Relaxed surfaces of Zr3ScN4 (R-3m)

Miller indices refer to the conventional cell with roughly a = 3.2 Å, c = 31.6 Å. A slab's termination, or an adsorbate's site, needn't be the most stable one. Unless it was free, the lattice is the bulk crystal's, which may come from another functional.

A (01-18) slab (20 N, 5 Sc and 15 Zr atoms), relaxed in r2SCAN:
40
Lattice="3.226 0 0 0 12.9167 0 0 0 24.1485" pbc="T T F"
N 1.613 8.071 7.431
N 1.613 4.836 7.506
N 1.613 11.34 7.456
Zr 0 0.015 7.63
N 1.613 1.601 7.552
Sc 0 3.225 7.611
Zr 0 6.453 7.611
Zr 0 9.709 7.615
N 0 0.033 9.769
Sc 1.613 1.637 9.831
N 0 3.216 9.785
Zr 1.613 4.846 9.797
N 0 6.461 9.777
Zr 1.613 8.082 9.791
N 0 9.699 9.784
Zr 1.613 11.304 9.814
Sc 0 0.013 12.074
N 1.613 1.604 12.052
Zr 0 3.227 12.093
N 1.613 4.838 12.072
Zr 0 6.471 12.074
N 1.613 8.104 12.077
Zr 0 9.716 12.056
N 1.613 11.339 12.097
Zr 1.613 1.638 14.335
Sc 1.613 11.305 14.318
N 0 3.244 14.365
Zr 1.613 4.861 14.357
N 0 6.482 14.372
Zr 1.613 8.097 14.351
N 0 9.726 14.364
N 0 12.91 14.379
Zr 0 0.011 16.518
Zr 0 3.233 16.533
Zr 0 6.489 16.538
Sc 0 9.718 16.537
N 1.613 8.107 16.642
N 1.613 11.342 16.596
N 1.613 1.603 16.692
N 1.613 4.872 16.717

A (0 1 -1 11) slab (48 N, 12 Sc and 36 Zr atoms), relaxed in r2SCAN:
96
Lattice="3.226 0 0 0 29.4124 0 0 0 27.0271" pbc="T T F"
Sc 0 11.607 7.585
N 1.613 13.034 7.75
N 0 27.985 7.893
Zr 1.613 29.267 8.051
N 0 1.542 8.221
Zr 0 14.631 8.155
N 1.613 16.22 8.219
Zr 1.613 3.091 8.603
N 0 4.679 8.681
Zr 0 17.76 8.664
N 1.613 19.38 8.761
Zr 1.613 6.215 9.092
Zr 0 20.918 9.172
N 0 7.771 9.278
N 1.613 22.476 9.336
Sc 1.613 9.317 9.462
N 0 10.997 9.646
Sc 0 24.021 9.634
N 1.613 25.615 9.805
Zr 0 27.172 9.801
Zr 1.613 12.586 10.024
N 0 14.224 10.249
N 1.613 28.862 10.166
Zr 0 1.103 10.534
Zr 1.613 15.829 10.566
N 1.613 2.696 10.719
N 0 17.411 10.802
Zr 0 4.273 11.004
Zr 1.613 18.981 11.087
N 1.613 5.901 11.216
N 0 20.603 11.292
Sc 0 7.487 11.506
Sc 1.613 22.165 11.597
N 1.613 9.055 11.698
N 0 23.743 11.779
Zr 0 10.669 11.915
Zr 1.613 25.365 12.059
N 0 26.942 12.189
N 1.613 12.238 12.295
Zr 0 13.848 12.493
Zr 1.613 28.515 12.49
N 0 0.718 12.749
N 1.613 15.442 12.84
Zr 1.613 2.34 12.96
Zr 0 17.046 13.039
N 0 3.94 13.252
N 1.613 18.637 13.339
Sc 1.613 5.525 13.469
Sc 0 20.217 13.558
N 0 7.105 13.688
N 1.613 21.802 13.775
Zr 1.613 8.696 13.988
Zr 0 23.403 14.067
N 0 10.3 14.187
N 1.613 25.024 14.278
Zr 1.613 11.894 14.534
Zr 0 26.64 14.537
N 0 13.504 14.732
N 1.613 28.213 14.838
Zr 0 0.378 14.968
Zr 1.613 15.074 15.112
N 1.613 1.999 15.248
N 0 16.687 15.329
Sc 0 3.577 15.43
Sc 1.613 18.255 15.521
N 1.613 5.14 15.735
N 0 19.841 15.811
Zr 0 6.762 15.94
Zr 1.613 21.469 16.023
N 1.613 8.331 16.225
N 0 23.046 16.308
Zr 0 9.913 16.461
Zr 1.613 24.64 16.493
N 1.613 11.518 16.779
N 0 26.293 16.861
Zr 0 13.156 17.003
N 0 0.128 17.222
Zr 1.613 27.983 17.226
Sc 1.613 1.722 17.393
N 1.613 14.746 17.382
Sc 0 16.425 17.565
N 0 3.267 17.691
N 1.613 17.971 17.749
Zr 1.613 4.825 17.855
Zr 0 19.527 17.935
N 0 6.362 18.266
N 1.613 21.063 18.346
Zr 1.613 7.983 18.364
Zr 0 22.652 18.424
N 0 9.523 18.808
N 1.613 24.2 18.807
Zr 1.613 11.111 18.872
Zr 0 25.888 18.976
N 1.613 27.17 19.134
N 0 12.708 19.277
Sc 1.613 14.136 19.442

A (01-15) slab (32 N, 8 Sc and 24 Zr atoms), relaxed in r2SCAN:
64
Lattice="6.4519 0 0 1.613 11.5334 0 0 0 25.2238" pbc="T T F"
Sc 4.842 2.581 7.611
N 3.35 1.199 7.929
N 6.332 1.198 7.926
Zr 3.225 11.411 8.235
Zr 6.453 11.212 8.327
N 1.652 9.726 8.458
N 4.804 9.718 8.453
Zr 3.235 8.199 8.891
Zr 6.452 8.151 8.928
N 1.623 6.564 9.044
N 4.831 6.611 9.127
Zr 3.213 5.045 9.424
Zr 6.474 5.026 9.412
N 4.842 3.352 9.635
N 1.613 3.494 9.797
Sc 3.193 1.874 10.046
Sc 6.483 1.872 10.05
N 1.613 0.261 10.327
N 4.842 0.216 10.387
Zr 1.613 10.181 10.774
Zr 4.842 10.182 10.769
N 3.227 8.602 10.99
N 6.452 8.613 11.021
Zr 1.61 7.028 11.372
Zr 4.845 7.042 11.389
N 3.235 5.416 11.542
N 6.444 5.406 11.527
Zr 4.839 3.829 11.939
Zr 1.613 3.857 12.006
N 3.225 2.244 12.243
N 6.453 2.243 12.246
Sc 1.614 0.697 12.61
Sc 4.838 0.685 12.614
N 1.612 10.673 12.978
N 4.84 10.671 12.981
Zr 6.452 9.059 13.217
Zr 3.226 9.086 13.284
N 1.621 7.509 13.696
N 4.83 7.499 13.682
Zr 3.22 5.874 13.835
Zr 6.454 5.888 13.852
N 1.613 4.303 14.203
N 4.838 4.314 14.234
Zr 3.222 2.733 14.454
Zr 6.452 2.735 14.45
N 1.61 1.166 14.837
N 4.839 1.121 14.897
Sc 1.581 11.043 15.173
Sc 4.872 11.041 15.178
N 6.452 9.422 15.427
N 3.223 9.564 15.589
Zr 1.591 7.89 15.812
Zr 4.852 7.87 15.8
N 3.234 6.305 16.097
N 6.442 6.351 16.179
Zr 4.83 4.717 16.333
Zr 1.613 4.764 16.295
N 3.261 3.198 16.771
N 6.412 3.19 16.766
Zr 1.612 1.704 16.897
Zr 4.84 1.505 16.988
N 0.12 0.184 17.297
N 3.102 0.183 17.295
Sc 3.223 10.335 17.613
